Relaxed structures: amorphous Fe76B14C10

A learned potential made each cell by melting and quenching, and DFT then relaxed it at 0 K.

A cell of the glass, with its volume free (14 B, 10 C and 76 Fe atoms), relaxed in r2SCAN:
100
Lattice="10.0773 0 0 0 10.0773 0 0 0 10.0773" pbc="T T T"
Fe 9.791 2.707 0.059
Fe 4.027 3.371 0.075
Fe 2.558 5.342 0.144
C 7.634 5.978 0.221
B 7.103 10.006 0.193
Fe 6.963 7.887 0.29
Fe 4.801 9.288 0.553
B 4.633 5.153 0.808
Fe 0.33 5.085 0.885
Fe 1.077 7.652 1.126
Fe 0.649 0.756 1.19
Fe 3.583 1.325 1.197
Fe 8.06 1.578 1.36
Fe 1.93 3.184 1.501
Fe 8.075 4.32 1.573
Fe 3.844 6.965 1.624
Fe 6.293 5.949 1.755
B 5.666 7.958 1.84
Fe 8.768 6.973 1.885
Fe 2.642 9.309 2.018
Fe 5.519 2.936 2.069
Fe 6.082 0.361 2.15
Fe 8.357 9.428 2.275
C 0.855 4.24 2.601
Fe 3.98 4.674 2.69
Fe 1.902 5.776 2.713
Fe 9.727 2.822 2.779
B 3.421 2.703 2.862
C 0.416 7.048 3.021
B 9.708 0.806 3.098
Fe 1.798 1.31 3.149
Fe 4.429 8.521 3.323
Fe 0.514 9.047 3.298
B 7.668 5.907 3.449
Fe 6.921 7.912 3.463
Fe 9.601 5.198 3.555
C 3.646 6.536 3.644
Fe 4.158 0.966 3.724
B 5.967 1.924 3.83
Fe 7.024 3.879 3.773
Fe 7.966 1.583 3.96
Fe 5.612 5.897 4.086
Fe 1.78 3.586 4.208
Fe 1.949 7.382 4.354
Fe 9.167 7.301 4.542
Fe 6.214 9.961 4.523
Fe 4.408 3.223 4.723
Fe 8.73 9.644 4.802
Fe 2.483 9.737 4.863
Fe 0.428 1.27 5.101
B 2.581 1.773 5.16
Fe 3.195 5.351 5.192
C 4.393 9.47 5.171
Fe 9.22 3.402 5.305
Fe 4.318 7.483 5.468
Fe 7.902 5.358 5.596
Fe 6.527 2.497 5.774
Fe 0.686 5.283 5.807
Fe 6.983 7.668 5.981
Fe 0.749 8.596 6.022
B 8.607 1.599 6.097
Fe 4.354 1.13 6.27
Fe 5.579 5.137 6.409
C 8.76 8.495 6.39
B 5.4 9.12 6.37
Fe 7.166 0.265 6.584
Fe 2.446 3.293 6.69
C 4.025 6.14 6.832
B 9.191 4.591 7.148
Fe 9.397 6.739 7.146
Fe 1.793 0.852 7.174
Fe 3.231 9.047 7.176
Fe 9.559 0.091 7.257
Fe 2.217 6.656 7.364
Fe 9.961 2.604 7.544
B 6.023 1.603 7.741
Fe 4.773 3.239 7.677
Fe 7.464 3.311 7.709
Fe 5.126 7.547 7.873
Fe 7.087 6.068 8.17
Fe 7.922 8.497 8.233
Fe 0.952 4.751 8.368
Fe 0.798 8.456 8.504
Fe 5.852 9.733 8.451
C 2.96 3.957 8.601
Fe 3.99 1.133 8.698
Fe 4.361 5.451 8.661
Fe 8.093 1.171 8.79
C 4.016 9.158 8.914
B 0.38 0.906 8.976
Fe 1.949 2.37 9.222
Fe 8.744 4.626 9.192
C 1.218 6.612 9.38
Fe 3.022 7.635 9.514
Fe 9.289 6.901 9.598
Fe 2.221 9.932 9.67
Fe 6.283 4.453 9.844
Fe 5.988 1.809 9.903
B 7.713 2.979 9.931
Fe 9.24 9.434 9.994

A cell of the glass, with its volume free (14 B, 10 C and 76 Fe atoms), relaxed in r2SCAN:
100
Lattice="10.0777 0 0 0 10.0777 0 0 0 10.0777" pbc="T T T"
Fe 8.497 2.568 0.107
Fe 3.073 7.712 0.121
C 6.063 9.839 0.115
C 7.414 4.474 0.275
B 9.643 4.633 0.266
B 0.651 2.279 0.386
Fe 1.694 4.201 0.364
Fe 0.552 6.662 0.581
Fe 7.458 8.574 0.936
Fe 4.024 3.711 1.038
Fe 1.474 9.153 1.03
Fe 2.36 1.522 1.163
Fe 9.402 0.506 1.348
Fe 5.982 5.676 1.283
Fe 6.404 3.131 1.434
B 9.494 8.278 1.356
Fe 4.52 9.473 1.358
Fe 6.902 0.766 1.606
B 4.447 7.212 1.611
Fe 2.676 5.992 1.685
Fe 8.34 4.385 1.972
B 8.27 2.352 2.247
Fe 0.463 5.002 2.409
B 2.885 0.079 2.489
Fe 4.51 1.71 2.458
Fe 0.416 2.567 2.497
Fe 8.366 6.692 2.455
B 5.133 3.894 2.822
Fe 0.631 7.509 2.865
Fe 2.995 8.07 2.913
Fe 2.748 3.851 2.964
Fe 5.949 7.784 2.975
Fe 8.548 8.946 3.127
Fe 4.455 5.794 3.324
Fe 0.938 0.007 3.357
Fe 8.661 1.093 3.695
Fe 6.602 2.473 3.709
Fe 2.537 1.762 3.88
Fe 6.747 5.076 3.947
Fe 6.31 10.035 3.862
Fe 8.871 3.554 4.194
B 0.882 3.956 4.212
Fe 2.078 5.904 4.151
C 4.934 1.417 4.281
Fe 3.813 9.804 4.358
C 9.719 8.012 4.507
Fe 9.719 5.975 4.605
C 5.731 6.79 4.663
Fe 4.623 3.331 4.757
Fe 7.673 7.45 4.786
Fe 0.537 1.999 5.199
Fe 3.849 7.299 5.182
Fe 1.485 8.294 5.232
B 1.864 0.272 5.257
C 8.646 1.778 5.474
Fe 9.412 9.767 5.485
Fe 2.473 3.931 5.589
Fe 5.757 8.553 5.906
Fe 7.249 3.12 5.993
Fe 5.253 1.115 6.091
Fe 5.209 5.456 6.051
C 7.77 8.689 6.177
Fe 2.885 1.734 6.339
Fe 0.045 4.266 6.421
Fe 7.917 5.479 6.363
Fe 1.621 6.188 6.48
Fe 7.384 0.427 6.554
Fe 9.463 7.602 6.732
C 2.705 7.708 6.692
Fe 3.423 9.498 6.736
B 1.206 2.555 7.115
Fe 1.036 0.167 7.153
Fe 4.5 3.346 7.257
Fe 9.135 1.834 7.374
B 6.347 4.274 7.392
B 9.112 9.765 7.739
Fe 4.325 7.452 7.793
B 4.192 1.222 7.898
Fe 2.304 4.47 7.962
Fe 7.369 8.219 7.991
Fe 6.537 2.138 8.068
C 8.35 6.47 8.094
Fe 1.597 7.943 8.336
Fe 5.493 9.76 8.323
Fe 8.192 4.294 8.421
Fe 6.301 6.098 8.357
Fe 0.141 5.809 8.492
Fe 2.462 2.112 8.822
Fe 0.238 3.273 8.765
Fe 7.769 0.393 9.244
B 3.856 3.526 9.153
Fe 2.98 9.915 9.181
Fe 0.349 0.636 9.286
Fe 5.858 3.95 9.357
Fe 3.996 5.593 9.426
Fe 9.465 8.482 9.376
C 2.066 6.075 9.514
Fe 4.894 1.56 9.943
Fe 5.56 7.796 9.939
Fe 8.164 6.36 10.072

A cell of the glass, with its volume free (14 B, 10 C and 76 Fe atoms), relaxed in r2SCAN:
100
Lattice="10.105 0 0 0 10.105 0 0 0 10.105" pbc="T T T"
B 0.714 6.965 0.17
Fe 6.609 7.69 0.218
C 3.879 4.164 0.332
Fe 3.937 9.649 0.262
Fe 8.159 9.539 0.423
Fe 1.704 0.842 0.75
Fe 7 1.582 0.725
Fe 5.956 3.856 0.88
Fe 2.37 5.601 1.036
Fe 7.692 5.608 0.993
C 5.186 0.702 1.118
Fe 1.717 8.432 1.134
Fe 9.52 1.369 1.255
B 10.071 9.54 1.316
Fe 4.05 7.588 1.39
Fe 0.7 3.387 1.519
Fe 9.109 7.664 1.471
C 9.15 4.464 1.626
Fe 3.311 2.988 1.971
Fe 6.1 9.42 2.018
Fe 0.319 5.845 2.298
Fe 7.93 3.11 2.443
Fe 4.312 5.167 2.418
Fe 3.499 0.378 2.525
Fe 6.292 6.777 2.562
Fe 5.538 2.003 2.677
C 2.842 8.627 2.697
Fe 8.471 0.105 2.933
Fe 1.436 1.723 3.218
Fe 8.274 5.364 3.239
Fe 2.237 6.913 3.293
Fe 0.651 9.488 3.251
C 6.643 0.549 3.456
Fe 1.953 4.303 3.518
Fe 4.573 7.956 3.659
Fe 6.115 4.28 3.824
Fe 8.967 7.736 3.937
Fe 9.812 3.169 4.043
B 9.727 1.077 4.411
Fe 6.769 8.976 4.423
Fe 4.974 0.517 4.538
B 2.838 1.046 4.531
Fe 3.802 2.889 4.505
Fe 2.715 9.149 4.558
C 2.291 5.718 4.725
Fe 7.486 1.709 4.763
Fe 4.258 5.712 4.885
C 8.454 6.185 4.939
B 0.686 8.186 4.931
Fe 0.262 5.945 5.038
Fe 6.575 6.663 5.087
Fe 8.295 4.35 5.401
Fe 1.529 2.46 5.626
Fe 8.828 9.58 5.552
Fe 1.029 0.163 5.749
Fe 2.347 7.195 5.954
Fe 4.684 8.349 5.967
B 0.146 4.053 6.127
Fe 5.478 2.434 6.297
Fe 2.283 4.7 6.296
C 7.051 8.382 6.273
Fe 3.471 0.729 6.433
Fe 9.254 1.998 6.43
B 4.306 4.159 6.356
C 7.335 3.005 6.472
B 2.586 9.071 6.644
Fe 6.268 4.781 6.686
Fe 6.193 0.074 6.755
Fe 8.35 6.733 6.79
Fe 0.482 8.229 7.077
B 9.738 0.025 7.4
Fe 4.347 6.162 7.387
Fe 3.156 2.751 7.463
Fe 0.448 5.781 7.617
C 2.351 6.265 7.582
Fe 8.612 4.109 7.765
Fe 6.191 7.578 7.894
B 4.843 1.306 8.029
Fe 0.752 3.343 7.994
Fe 8.12 9.032 7.964
Fe 4.101 9.215 8.054
Fe 1.234 1.013 8.165
Fe 6.758 2.46 8.389
Fe 4.842 3.912 8.55
B 3.212 0.972 8.838
Fe 8.837 1.265 8.826
Fe 2.576 4.94 8.868
Fe 6.946 5.321 8.904
Fe 8.858 7.022 9.126
Fe 2.533 7.517 9.119
B 2.222 9.594 9.291
Fe 6.116 10.001 9.274
B 4.701 7.871 9.407
Fe 0.205 9.032 9.393
B 0.34 2.302 9.781
Fe 2.333 2.907 9.829
Fe 10.092 5.113 9.981
Fe 4.855 5.924 10.044
Fe 4.567 2.033 10.079
Fe 8.485 3.378 10.096

A cell of the glass, with its volume free (14 B, 10 C and 76 Fe atoms), relaxed in r2SCAN:
100
Lattice="10.0764 0 0 0 10.0764 0 0 0 10.0764" pbc="T T T"
C 8.17 1.509 0.072
Fe 0.715 3.902 0.505
Fe 3.797 7.772 0.452
Fe 7.369 6.177 0.569
Fe 5.835 9.352 0.623
B 7.735 8.235 0.741
Fe 2.062 9.886 0.686
Fe 9.937 1.431 0.779
Fe 3.488 3.538 0.835
Fe 0.315 6.488 0.834
Fe 9.862 8.866 0.859
Fe 4.053 1.158 1.221
Fe 4.773 5.726 1.447
C 7.045 4.441 1.518
Fe 7.918 2.572 1.732
Fe 7.773 0.012 1.882
C 5.975 1.13 1.863
B 3.737 9.158 1.851
Fe 8.968 4.829 2.045
Fe 1.8 7.993 2.009
B 0.801 0.168 2.22
C 9.796 2.979 2.246
Fe 5.68 3.235 2.19
Fe 1.709 2.236 2.27
Fe 2.089 5.098 2.309
Fe 6.202 7.816 2.443
Fe 8.605 7.37 2.536
Fe 5.145 9.888 3.138
Fe 6.613 5.422 3.196
Fe 3.988 7.294 3.219
C 2.197 6.729 3.395
Fe 2.619 10.075 3.355
Fe 9.492 1.371 3.542
Fe 3.968 2.223 3.514
Fe 4.235 4.644 3.541
Fe 9.982 9.043 3.567
Fe 6.665 1.539 3.655
Fe 0.365 6.373 3.676
Fe 0.442 3.853 3.915
B 2.482 3.667 4.077
B 8.543 5.727 4.053
B 7.325 7.15 4.219
Fe 7.642 9.3 4.167
Fe 8.187 3.539 4.253
Fe 1.92 8.156 4.694
Fe 1.911 1.855 4.82
Fe 2.463 5.631 4.929
Fe 5.927 3.501 4.985
C 8.982 0.228 5.149
B 5.963 9.998 5.086
Fe 4.253 8.884 5.183
Fe 4.925 6.17 5.417
Fe 9.183 7.541 5.4
C 2.669 0.093 5.47
Fe 7.254 5.632 5.699
Fe 0.657 9.896 5.74
Fe 4.486 1.181 5.798
Fe 7.366 1.262 5.786
Fe 3.758 3.54 5.923
Fe 6.53 8.132 5.927
Fe 9.729 2.067 5.955
Fe 9.551 5.055 5.987
B 3.174 7.258 6.08
Fe 1.466 3.882 6.283
Fe 1.155 6.796 6.599
Fe 7.821 3.52 6.788
B 5.94 2.418 6.909
Fe 8.478 9.35 6.955
B 7.906 7.094 7.117
Fe 2.447 9.036 7.092
Fe 2.271 1.49 7.185
B 6.173 6.53 7.252
B 0.309 8.494 7.261
Fe 5.431 4.535 7.407
Fe 3.212 5.777 7.513
Fe 4.557 7.904 7.457
Fe 5.948 0.078 7.629
Fe 8.07 1.567 8.121
Fe 0.177 2.769 8.241
Fe 7.652 5.385 8.314
B 6.599 3.108 8.417
Fe 0.649 5.358 8.449
Fe 0.292 0.145 8.479
Fe 4.487 2.385 8.511
Fe 2.487 3.754 8.487
C 2.167 0.025 8.747
Fe 6.886 7.964 8.731
Fe 9.273 7.43 8.766
Fe 5.168 6.327 9.147
Fe 1.61 7.924 9.125
Fe 3.986 10.054 9.067
C 4.14 4.627 9.165
C 5.067 8.417 9.213
Fe 8.134 9.779 9.486
Fe 8.336 3.497 9.616
Fe 2.105 1.835 9.708
B 9.161 5.37 9.818
Fe 5.905 4.156 9.99
Fe 2.604 5.765 10.032
Fe 6.258 1.635 10.053
